Relaxed surfaces of BaIrIn2 (Cmcm)

Miller indices refer to the conventional cell with roughly a = 4.4 Å, b = 11.5 Å, c = 8.1 Å. A slab's termination, or an adsorbate's site, needn't be the most stable one. Unless it was free, the lattice is the bulk crystal's, which may come from another functional.

A (010) slab with Ba2 beyond the crystal's formula (6 Ba, 8 In and 4 Ir atoms), relaxed in r2SCAN:
18
Lattice="4.4796 0 0 0 8.0674 0 0 0 28.659" pbc="T T F"
Ba 0 2.017 8.223
Ba 0 6.051 9.322
In 2.24 0.427 10.458
In 2.24 3.607 10.458
Ir 0 2.017 11.059
Ir 2.24 6.051 11.824
In 0 4.471 12.447
In 0 7.63 12.447
Ba 2.24 2.017 13.725
Ba 2.24 6.051 14.934
In 0 0.437 16.212
In 0 3.596 16.212
Ir 2.24 2.017 16.835
Ir 0 6.051 17.6
In 2.24 4.461 18.201
In 2.24 7.64 18.201
Ba 0 2.017 19.337
Ba 0 6.051 20.436

A (010) slab with Ba2 beyond the crystal's formula (10 Ba, 16 In and 8 Ir atoms), relaxed in r2SCAN:
34
Lattice="4.4796 0 0 0 16.1348 0 0 0 28.659" pbc="T T F"
Ba 0 10.061 8.14
Ba 0 14.275 9.232
Ba 0 5.91 9.279
In 2.24 11.695 10.33
In 2.24 8.456 10.367
In 2.24 0.579 10.515
In 2.24 3.508 10.544
Ir 0 10.068 10.987
Ir 0 2.047 11.109
Ir 2.24 14.182 11.63
Ir 2.24 6.005 11.733
In 0 12.568 12.311
In 0 7.587 12.374
In 0 15.752 12.446
In 0 4.454 12.506
Ba 2.24 10.078 13.65
Ba 2.24 2.031 13.834
Ba 2.24 14.103 14.825
Ba 2.24 6.057 15.009
In 0 0.383 16.213
In 0 11.681 16.153
In 0 3.567 16.348
In 0 8.548 16.285
Ir 2.24 10.13 16.926
Ir 2.24 1.953 17.029
Ir 0 14.088 17.55
Ir 0 6.067 17.672
In 2.24 12.627 18.115
In 2.24 15.556 18.144
In 2.24 4.44 18.329
In 2.24 7.679 18.292
Ba 0 1.86 19.427
Ba 0 10.225 19.38
Ba 0 6.073 20.519

A (010) slab with Ba2In2 beyond the crystal's formula (10 Ba, 18 In and 8 Ir atoms), relaxed in r2SCAN:
36
Lattice="8.0674 0 0 0 8.9593 0 0 0 28.659" pbc="T T F"
Ba 2.017 4.48 8.098
In 2.017 0 8.49
Ba 6.051 0 9.099
Ba 6.051 4.48 9.315
In 0.457 2.217 10.401
In 3.577 2.217 10.401
In 0.457 6.742 10.401
In 3.577 6.742 10.401
Ir 2.017 4.48 10.985
Ir 2.017 0 11.21
Ir 6.051 2.243 11.702
Ir 6.051 6.716 11.702
In 4.493 0 12.378
In 7.608 0 12.378
In 4.474 4.48 12.39
In 7.627 4.48 12.39
Ba 2.017 2.255 13.736
Ba 2.017 6.705 13.736
Ba 6.051 2.225 14.923
Ba 6.051 6.734 14.923
In 0.44 0 16.269
In 3.594 0 16.269
In 0.46 4.48 16.281
In 3.574 4.48 16.281
Ir 2.017 2.236 16.957
Ir 2.017 6.723 16.957
Ir 6.051 4.48 17.449
Ir 6.051 0 17.674
In 4.491 2.262 18.258
In 7.611 2.262 18.258
In 4.491 6.697 18.258
In 7.611 6.697 18.258
Ba 2.017 0 19.344
Ba 2.017 4.48 19.56
In 6.051 4.48 20.169
Ba 6.051 0 20.561

A (010) slab (4 Ba, 8 In and 4 Ir atoms), relaxed in r2SCAN:
16
Lattice="4.4796 0 0 0 8.0674 0 0 0 26.2666" pbc="T T F"
Ba 0 6.051 8.018
In 2.24 0.536 9.247
In 2.24 3.498 9.247
Ir 0 2.017 9.873
Ir 2.24 6.051 10.324
In 0 4.475 11.192
In 0 7.626 11.192
Ba 2.24 2.017 12.569
Ba 2.24 6.051 13.697
In 0 0.442 15.074
In 0 3.592 15.074
Ir 2.24 2.017 15.943
Ir 0 6.051 16.393
In 2.24 4.57 17.02
In 2.24 7.531 17.02
Ba 0 2.017 18.249

A (010) slab with In2 beyond the crystal's formula (4 Ba, 10 In and 4 Ir atoms), relaxed in r2SCAN:
18
Lattice="4.4796 0 0 0 8.0674 0 0 0 28.659" pbc="T T F"
In 0 2.017 8.482
Ba 0 6.051 9.084
In 2.24 0.467 10.407
In 2.24 3.567 10.407
Ir 0 2.017 11.154
Ir 2.24 6.051 11.599
In 0 4.508 12.354
In 0 7.593 12.354
Ba 2.24 2.017 13.741
Ba 2.24 6.051 14.918
In 0 0.474 16.305
In 0 3.559 16.305
Ir 2.24 2.017 17.06
Ir 0 6.051 17.505
In 2.24 4.501 18.252
In 2.24 7.6 18.252
Ba 0 2.017 19.575
In 0 6.051 20.177

A (010) slab with In6Ir2 beyond the crystal's formula (6 Ba, 18 In and 8 Ir atoms), relaxed in r2SCAN:
32
Lattice="8.0674 0 0 0 8.9593 0 0 0 26.2666" pbc="T T F"
Ba 6.051 4.48 7.925
In 6.051 0 8.521
In 0.534 2.18 9.272
In 3.5 2.18 9.272
In 0.534 6.779 9.272
In 3.5 6.779 9.272
Ir 2.017 4.48 9.79
Ir 2.017 0 10.015
Ir 6.051 2.227 10.267
Ir 6.051 6.732 10.267
In 4.493 4.48 11.115
In 7.608 4.48 11.115
In 4.475 0 11.289
In 7.626 0 11.289
Ba 2.017 2.25 12.577
Ba 2.017 6.709 12.577
Ba 6.051 2.229 13.69
Ba 6.051 6.73 13.69
In 0.442 4.48 14.977
In 3.592 4.48 14.977
In 0.459 0 15.152
In 3.574 0 15.152
Ir 2.017 2.252 15.999
Ir 2.017 6.707 15.999
Ir 6.051 4.48 16.251
Ir 6.051 0 16.476
In 4.568 2.299 16.995
In 7.533 2.299 16.995
In 4.568 6.66 16.995
In 7.533 6.66 16.995
In 2.017 4.48 17.746
Ba 2.017 0 18.341
